Relaxed surfaces of YSb3S6 (P21/m)

Miller indices refer to the conventional cell with roughly a = 11.5 Å, b = 3.9 Å, c = 11.9 Å, beta = 102.2°. A slab's termination, or an adsorbate's site, needn't be the most stable one. Unless it was free, the lattice is the bulk crystal's, which may come from another functional.

A (001) slab (12 S, 6 Sb and 2 Y atoms), relaxed in r2SCAN+rVV10:
20
Lattice="3.8122 0 0 0 11.2066 0 0 0 27.9332" pbc="T T F"
S 0.953 7.834 7.584
S 2.859 10.595 8.946
Sb 2.859 8.097 9.164
Sb 0.953 0.193 10.617
S 0.953 3.481 11.484
S 0.953 9.198 11.644
Sb 2.859 5.056 12.051
S 2.859 0.673 12.703
S 0.953 7.042 13.621
Y 2.859 9.196 13.722
Y 0.953 2.011 14.211
S 2.859 4.164 14.312
S 0.953 10.534 15.23
Sb 0.953 6.15 15.883
S 2.859 2.008 16.289
S 2.859 7.726 16.45
Sb 2.859 11.014 17.317
Sb 0.953 3.109 18.769
S 0.953 0.611 18.988
S 2.859 3.373 20.35

A (10-1) slab (24 S, 12 Sb and 4 Y atoms), relaxed in r2SCAN+rVV10:
40
Lattice="3.8122 0 0 0 14.8314 0 0 0 34.0623" pbc="T T F"
Sb 0.953 9.453 7.755
S 2.859 7.933 8.361
S 0.953 10.604 9.827
S 0.953 3.463 9.912
Sb 2.859 5.224 10.419
S 2.859 0.667 11.029
S 0.953 7.161 11.405
Y 2.859 9.172 11.395
Sb 0.953 1.995 11.997
S 2.859 4.582 12.758
S 0.953 10.754 12.772
Sb 2.859 13.201 13.284
Y 0.953 6.189 14.125
S 2.859 8.228 14.083
S 0.953 14.589 14.188
Sb 0.953 10.106 15.136
S 2.859 11.932 15.493
S 2.859 4.737 15.682
Sb 0.953 2.283 16.246
S 0.953 7.335 16.902
S 2.859 0.888 17.16
Sb 2.859 5.94 17.817
S 0.953 3.486 18.38
S 0.953 11.122 18.569
Sb 2.859 12.948 18.927
Y 2.859 2.033 19.937
S 2.859 8.465 19.874
S 0.953 14.826 19.979
Sb 0.953 9.853 20.779
S 0.953 3.641 21.304
S 2.859 12.3 21.29
Sb 2.859 6.228 22.065
S 2.859 1.062 22.657
Y 0.953 13.882 22.668
S 0.953 7.556 23.033
Sb 0.953 2.999 23.643
S 2.859 4.759 24.151
S 2.859 12.45 24.235
S 0.953 0.289 25.702
Sb 2.859 13.601 26.308

A (10-2) slab (24 S, 12 Sb and 4 Y atoms), relaxed in r2SCAN+rVV10:
40
Lattice="3.8122 0 0 0 23.6125 0 0 0 28.9986" pbc="T T F"
S 0.953 10.986 7.768
S 2.859 7.904 7.855
S 2.859 15.738 7.985
Sb 0.953 17.375 7.984
Sb 2.859 12.466 8.887
Sb 0.953 8.881 9.13
S 0.953 17.672 10.336
S 0.953 13.88 10.49
S 2.859 10.998 10.811
Y 2.859 15.758 11.252
Y 0.953 11.988 12.665
S 0.953 1.027 12.903
Sb 0.953 7.552 13.026
S 0.953 16.699 13.097
S 2.859 21.625 13.097
S 2.859 5.891 13.231
S 2.859 13.85 13.387
S 2.859 10.026 13.553
Sb 2.859 2.531 13.934
Sb 0.953 22.575 14.446
Sb 2.859 18.839 14.553
Sb 0.953 15.271 15.065
S 0.953 7.776 15.446
S 0.953 3.952 15.611
S 0.953 11.911 15.768
S 2.859 1.103 15.902
S 0.953 19.789 15.902
Sb 2.859 10.249 15.972
S 2.859 16.775 16.095
Y 2.859 5.814 16.334
Y 0.953 2.044 17.747
S 0.953 6.804 18.187
S 2.859 3.922 18.508
S 2.859 0.13 18.663
Sb 2.859 8.921 19.869
Sb 0.953 5.336 20.112
Sb 2.859 0.427 21.015
S 0.953 2.064 21.014
S 0.953 9.898 21.143
S 2.859 6.816 21.231

A (100) slab (12 S, 6 Sb and 2 Y atoms), relaxed in r2SCAN+rVV10:
20
Lattice="3.8122 0 0 0 11.5571 0 0 0 24.638" pbc="T T F"
Sb 0.953 8.881 7.758
S 0.953 5.618 7.892
S 0.953 11.251 8.181
Sb 2.859 4.118 8.542
S 2.859 8.512 9.342
S 0.953 2.017 9.991
Y 2.859 11.485 10.238
S 2.859 4.884 10.919
S 0.953 10.193 11.862
Sb 0.953 3.342 12.03
Sb 2.859 8.215 12.608
S 2.859 1.364 12.776
S 0.953 6.673 13.719
Y 0.953 0.072 14.4
S 2.859 9.54 14.647
S 0.953 3.045 15.296
Sb 0.953 7.439 16.096
S 2.859 0.306 16.457
S 2.859 5.939 16.746
Sb 2.859 2.676 16.88
